Relaxed point defects in CaNi4B (P6/mmm)

Each is one defect in a periodic cell, named by the atoms that it adds and removes. Nearby atoms may have rearranged, and its site needn't be the most stable one. Unless it was free, the lattice is the bulk crystal's, which may come from another functional.

One interstitial H atom (B2Ca2HNi8), relaxed in r2SCAN with the lattice free:
13
Lattice="2.5959 4.3671 0 2.484 -4.3024 0 0 0 -6.7738" pbc="T T T"
Ni 2.674 -1.417 -6.728
Ni 2.483 1.341 -6.728
Ca 2.635 4.297 -6.717
H 3.877 2.146 -6.43
Ni 2.579 -0.038 -4.689
Ni 1.337 2.113 -4.689
Ni 3.877 2.146 -4.73
B 2.536 -1.496 -3.33
B 2.621 1.421 -3.33
Ca 2.634 4.297 -3.324
Ni 2.579 -0.038 -1.969
Ni 1.337 2.113 -1.969
Ni 3.876 2.146 -1.941
